Relaxed structures: Pm-3m YZn(111) on R-3m B(10-11)

1 cell of YZn(111) on 1 of B(10-11), with [1-10] along [1-210]; the film is strained by +1.2% and −2.6% in the plane and +0.6% along its normal. The learned potential PET-MAD placed the film on the substrate, for up to three pairs of terminations. DFT then relaxed up to 6 Å on each side of the interface, with the rest of the substrate held and the rest of the film rigid, and the same atoms of each slab alone.

The interface (48 B, 6 Y and 6 Zn atoms), relaxed in r2SCAN+rVV10:
60
Lattice="4.896 0 0 -2.448 4.4025 0 0 0 40.32" pbc="T T F"
B 2.449 1.077 6.94
B 2.45 2.673 6.988
B -0.899 1.881 7.377
B 0.896 1.88 7.375
B 1.558 0.407 8.235
B 3.336 0.406 8.236
B -1.572 3.313 8.302
B 1.574 3.313 8.301
B -1.005 1.838 9.168
B 1.007 1.838 9.167
B 2.448 0.91 9.651
B 2.448 2.693 9.738
B 0.001 2.365 10.774
B 0 4.169 10.867
B -1.443 3.222 11.35
B 1.443 3.222 11.35
B -0.871 1.752 12.197
B 0.871 1.752 12.197
B 1.577 0.247 12.277
B 3.319 0.247 12.277
B -1.443 3.18 13.124
B 1.443 3.18 13.124
B 0 2.237 13.626
B 0 4.024 13.717
B 2.448 3.739 14.772
B 0 1.123 14.864
B 1.443 0.18 15.366
B 3.453 0.18 15.366
B -1.577 3.114 16.213
B 1.577 3.114 16.213
B -0.871 1.608 16.293
B 0.871 1.608 16.293
B 1.443 0.139 17.14
B 3.453 0.139 17.14
B 2.451 3.606 17.636
B 0.002 0.985 17.73
B 2.462 0.697 18.797
B 2.456 2.505 18.877
B 1.029 1.546 19.345
B 3.892 1.544 19.349
B 1.599 0.091 20.268
B 3.317 0.089 20.279
B -1.554 2.983 20.313
B 1.586 2.983 20.322
B 0.949 1.48 21.078
B 3.965 1.491 21.094
B 2.446 0.727 21.766
B 2.489 2.429 21.77
Y 0.089 2.934 22.851
Zn 2.54 4.179 23.839
Y 2.535 1.366 24.591
Zn 0.116 2.87 25.847
Y -2.333 4.331 26.722
Zn 2.57 1.396 27.698
Y 0.115 2.88 28.825
Zn -2.332 4.357 29.855
Y 2.562 1.421 30.851
Zn 0.113 2.891 32.025
Y -2.333 4.384 32.964
Zn 2.563 1.512 33.603

The slab of R-3m B(10-11) alone (48 B atoms), relaxed in r2SCAN+rVV10:
48
Lattice="4.896 0 0 -2.448 4.4025 0 0 0 28" pbc="T T F"
B 2.449 1.077 6.694
B 2.45 2.673 6.742
B -0.899 1.881 7.131
B 0.896 1.88 7.13
B 1.558 0.407 7.989
B 3.336 0.406 7.991
B -1.572 3.313 8.057
B 1.574 3.313 8.056
B -1.005 1.838 8.922
B 1.007 1.838 8.921
B 2.448 0.91 9.406
B 2.448 2.693 9.492
B 0.001 2.365 10.528
B 0 4.169 10.622
B -1.443 3.222 11.105
B 1.443 3.222 11.105
B 1.577 0.247 12.032
B 3.319 0.247 12.032
B -0.871 1.752 11.951
B 0.871 1.752 11.951
B -1.443 3.18 12.878
B 1.443 3.18 12.878
B 0 2.237 13.38
B 0 4.024 13.472
B 2.448 3.739 14.527
B 0 1.123 14.618
B 1.443 0.18 15.12
B 3.453 0.18 15.12
B -0.871 1.608 16.047
B 0.871 1.608 16.047
B -1.577 3.114 15.967
B 1.577 3.114 15.967
B 1.443 0.139 16.894
B 3.453 0.139 16.894
B 2.448 3.599 17.389
B 0 0.982 17.485
B 2.447 0.699 18.533
B 2.447 2.472 18.619
B 1.004 1.539 19.106
B 3.888 1.538 19.107
B 1.572 0.077 19.989
B 3.322 0.075 19.984
B -1.565 2.975 20.038
B 1.555 2.978 20.031
B 0.919 1.508 20.907
B 3.972 1.505 20.907
B 2.446 0.724 21.294
B 2.442 2.304 21.331

The strained slab of Pm-3m YZn(111) alone (6 Y and 6 Zn atoms), relaxed in r2SCAN+rVV10:
12
Lattice="4.896 0 0 -2.448 4.4025 0 0 0 24" pbc="T T F"
Y 0.315 2.957 6.563
Zn 0.317 0.022 7.498
Y 2.77 1.515 8.574
Zn 0.326 2.998 9.577
Y 0.328 0.074 10.637
Zn 2.774 1.553 11.621
Y 0.323 3.031 12.659
Zn 0.324 0.106 13.689
Y 2.77 1.573 14.685
Zn 0.32 3.043 15.858
Y 0.323 0.133 16.798
Zn 2.77 1.663 17.437

The interface (48 B, 6 Y and 6 Zn atoms), relaxed in r2SCAN+rVV10:
60
Lattice="4.896 0 0 -2.448 4.4025 0 0 0 40.32" pbc="T T F"
B 2.449 1.077 6.881
B 2.45 2.673 6.93
B -0.899 1.881 7.319
B 0.896 1.88 7.317
B 1.558 0.407 8.177
B 3.336 0.406 8.178
B -1.572 3.313 8.244
B 1.574 3.313 8.243
B -1.005 1.838 9.109
B 1.007 1.838 9.109
B 2.448 0.91 9.593
B 2.448 2.693 9.68
B 0.001 2.365 10.716
B 0 4.169 10.809
B -1.443 3.222 11.292
B 1.443 3.222 11.292
B -0.871 1.752 12.139
B 0.871 1.752 12.139
B 1.577 0.247 12.219
B 3.319 0.247 12.219
B -1.443 3.18 13.066
B 1.443 3.18 13.066
B 0 2.237 13.568
B 0 4.024 13.659
B 2.448 3.739 14.714
B 0 1.123 14.806
B 1.443 0.18 15.308
B 3.453 0.18 15.308
B -0.871 1.608 16.235
B 0.871 1.608 16.235
B -1.577 3.114 16.155
B 1.577 3.114 16.155
B 1.443 0.139 17.081
B 3.453 0.139 17.081
B 2.447 3.602 17.582
B -0.001 0.982 17.674
B 2.442 0.7 18.719
B 2.444 2.486 18.817
B 1.006 1.535 19.303
B 3.875 1.537 19.312
B 1.577 0.075 20.175
B 3.304 0.077 20.174
B 1.565 2.97 20.245
B -1.585 2.972 20.257
B 0.954 1.515 21.072
B 3.923 1.518 21.085
B 2.446 0.62 21.647
B 2.423 2.388 21.741
Zn 0.09 3.169 22.8
Y 0.081 0.292 23.34
Zn 2.51 1.987 24.432
Y 0.047 3.23 25.686
Zn 0.046 0.239 26.582
Y 2.487 1.761 27.581
Zn 0.037 3.257 28.617
Y 0.036 0.329 29.622
Zn 2.486 1.804 30.684
Y 0.036 3.278 31.71
Zn 0.033 0.361 32.76
Y 2.478 1.824 33.67

The strained slab of Pm-3m YZn(111) alone (6 Y and 6 Zn atoms), relaxed in r2SCAN+rVV10:
12
Lattice="4.896 0 0 -2.448 4.4025 0 0 0 24" pbc="T T F"
Zn 0.008 3.14 6.552
Y 0.002 0.269 7.256
Zn 2.451 1.767 8.086
Y 0.005 3.23 9.332
Zn 0.006 0.299 10.335
Y 2.458 1.776 11.361
Zn 0.007 3.26 12.38
Y 0.006 0.332 13.385
Zn 2.456 1.807 14.448
Y 0.006 3.281 15.474
Zn 0.003 0.365 16.524
Y 2.448 1.827 17.433
